Relaxed structures from a DFT study of the etch step CH2F2(g) → CH2F (on 1 Hf and 1 O) + F (on 1 Hf) (CH2F2 breaking its C-F bond) on bare amorphous HfO2

They can include metastable forms and reference structures, such as a clean host or a free molecule. Learned potentials proposed many of the starting structures, and made any amorphous part.

A slab (CF2H8Hf28O59), relaxed in r2SCAN+rVV10 with the first 49 atoms held:
98
Lattice="11.0452 0 0 -0.3012 10.8186 0 0 0 25" pbc="T T F"
H 3.936 6.808 6
O 4.147 7.473 6.655
H 0.503 1.544 7.021
H 2.618 3.776 7.005
O 1.034 0.885 7.479
O 1.971 3.436 7.627
H 6.892 8.544 7.691
O 1.544 9.102 7.87
O 9.528 8.735 8.066
Hf 3.057 7.979 8.209
H 4.377 10.627 8.22
O 2.018 6.307 8.3
O 4.565 9.685 8.312
O 6.901 8.257 8.61
Hf -0.088 9.996 8.559
O 10.165 4.413 8.75
Hf 2.333 1.742 8.914
O 4.261 1.958 8.916
Hf 1.026 4.792 8.981
H 6.879 6.044 8.958
O 9.872 0.572 9.287
O 6.962 5.309 9.578
O 7.571 2.533 9.751
Hf 8.725 8.243 9.782
O 1.72 0.124 9.932
Hf 5.617 9.168 10.042
O 1.548 3.061 10.13
Hf 8.717 4.309 10.109
O 3.958 7.954 10.117
Hf 5.618 2.347 10.356
O 9.403 6.454 10.389
O 10.53 9.066 10.431
O 5.564 0.263 10.567
Hf 8.797 1.012 10.78
O 7.66 9.826 10.836
O 0.983 5.385 10.872
O 5.046 4.194 10.951
O 6.887 7.56 10.973
O 9.74 2.813 11.216
Hf 6.206 5.764 11.69
O 1.466 8.172 11.661
Hf 0.733 10.249 11.7
Hf -0.152 6.857 11.828
Hf 0.517 3.438 11.92
O 7.726 4.499 11.956
O 4.279 2.079 12.061
O 6.846 1.814 12.203
Hf 3.387 7.977 12.179
O 5.192 9.052 12.168
O 9.953 0.174 12.288
O 4.138 6.125 12.341
O 0.987 1.497 12.373
O 2.828 10.195 12.506
Hf 5.124 0.284 12.628
O 10.292 5.045 12.589
Hf 3.974 3.951 12.742
O 9.418 8.082 12.85
Hf 7.381 8.721 12.75
O 2.004 4.164 13.195
O 6.747 6.896 13.414
O 6.67 10.44 13.579
Hf 7.409 3.093 13.651
O 5.72 4.432 13.65
O 0.487 9.899 13.773
O 0.484 6.828 13.885
Hf 10.747 1.03 14.025
O -0.08 3.121 14.207
O 3.059 8.14 14.258
O 8.751 1.656 14.402
O 4.458 0.299 14.505
O 3.752 2.964 14.604
Hf 10.313 5.115 14.568
O 8.341 4.69 14.703
Hf 10.239 8.562 14.802
O 7.922 8.665 14.942
Hf 2.349 10.187 14.871
O 1.543 1.246 15.083
Hf 1.875 3.307 15.105
O 6.271 2.458 15.181
Hf 7.535 6.524 15.204
Hf 1.964 6.799 15.285
Hf 7.648 10.775 15.272
O 9.681 10.437 15.444
O 3.363 5.318 15.61
O 9.544 6.768 15.613
Hf 5.051 4.187 15.816
O 0.849 5.02 15.795
O 0.996 8.441 15.936
Hf 4.954 1.088 16.316
O 6.244 5.726 16.367
O 6.643 0.122 16.696
O 3.082 10.678 16.661
O 4.592 2.852 17.188
F 1.602 2.924 17.349
H 1.833 0.918 17.599
F 10.965 1.552 17.763
C 1.228 1.721 18.023
H 1.377 1.94 19.078

A slab (CF2H8Hf28O59), relaxed in r2SCAN+rVV10 with the first 49 atoms held:
98
Lattice="11.0452 0 0 -0.3012 10.8186 0 0 0 25" pbc="T T F"
H 3.936 6.808 6
O 4.147 7.473 6.655
H 0.503 1.544 7.021
H 2.618 3.776 7.005
O 1.034 0.885 7.479
O 1.971 3.436 7.627
H 6.892 8.544 7.691
O 1.544 9.102 7.87
O 9.528 8.735 8.066
Hf 3.057 7.979 8.209
H 4.377 10.627 8.22
O 2.018 6.307 8.3
O 4.565 9.685 8.312
O 6.901 8.257 8.61
Hf -0.088 9.996 8.559
O 10.165 4.413 8.75
Hf 2.333 1.742 8.914
O 4.261 1.958 8.916
Hf 1.026 4.792 8.981
H 6.879 6.044 8.958
O 9.872 0.572 9.287
O 6.962 5.309 9.578
O 7.571 2.533 9.751
Hf 8.725 8.243 9.782
O 1.72 0.124 9.932
Hf 5.617 9.168 10.042
O 1.548 3.061 10.13
Hf 8.717 4.309 10.109
O 3.958 7.954 10.117
Hf 5.618 2.347 10.356
O 9.403 6.454 10.389
O 10.53 9.066 10.431
O 5.564 0.263 10.567
Hf 8.797 1.012 10.78
O 7.66 9.826 10.836
O 0.983 5.385 10.872
O 5.046 4.194 10.951
O 6.887 7.56 10.973
O 9.74 2.813 11.216
Hf 6.206 5.764 11.69
O 1.466 8.172 11.661
Hf 0.733 10.249 11.7
Hf -0.152 6.857 11.828
Hf 0.517 3.438 11.92
O 7.726 4.499 11.956
O 4.279 2.079 12.061
O 6.846 1.814 12.203
Hf 3.387 7.977 12.179
O 5.192 9.052 12.168
O 9.949 0.186 12.289
O 4.153 6.131 12.329
O 0.994 1.499 12.379
O 2.824 10.181 12.501
Hf 5.107 0.282 12.63
O 10.301 5.054 12.606
Hf 3.989 3.96 12.733
Hf 7.381 8.726 12.749
O 9.422 8.085 12.85
O 2.015 4.146 13.166
O 6.759 6.896 13.411
Hf 7.426 3.096 13.641
O 5.741 4.433 13.633
O 6.664 10.444 13.577
O 0.475 9.929 13.763
O 0.5 6.817 13.923
Hf 10.75 1.041 14.031
O -0.069 3.131 14.19
O 3.067 8.124 14.282
O 8.752 1.662 14.406
O 4.437 0.288 14.504
O 3.787 2.913 14.548
Hf 10.34 5.127 14.592
O 8.359 4.701 14.707
Hf 10.246 8.576 14.804
O 7.907 8.667 14.947
Hf 2.314 10.17 14.898
Hf 1.918 3.322 15.038
O 1.544 1.274 15.124
O 6.29 2.482 15.198
Hf 7.545 6.53 15.197
Hf 7.631 10.783 15.272
O 3.373 5.265 15.395
Hf 1.994 6.808 15.354
O 9.665 10.448 15.443
O 9.554 6.779 15.628
Hf 5.063 4.178 15.763
O 0.885 4.969 15.841
O 0.988 8.531 15.884
Hf 4.905 1.09 16.301
O 6.201 5.769 16.345
O 6.605 0.132 16.683
O 3.114 10.607 16.673
O 4.47 2.877 17.12
F 2.754 7.061 17.464
H 4.748 7.419 17.451
H 3.623 8.866 17.798
C 3.879 7.82 17.976
F 3.935 7.527 19.273
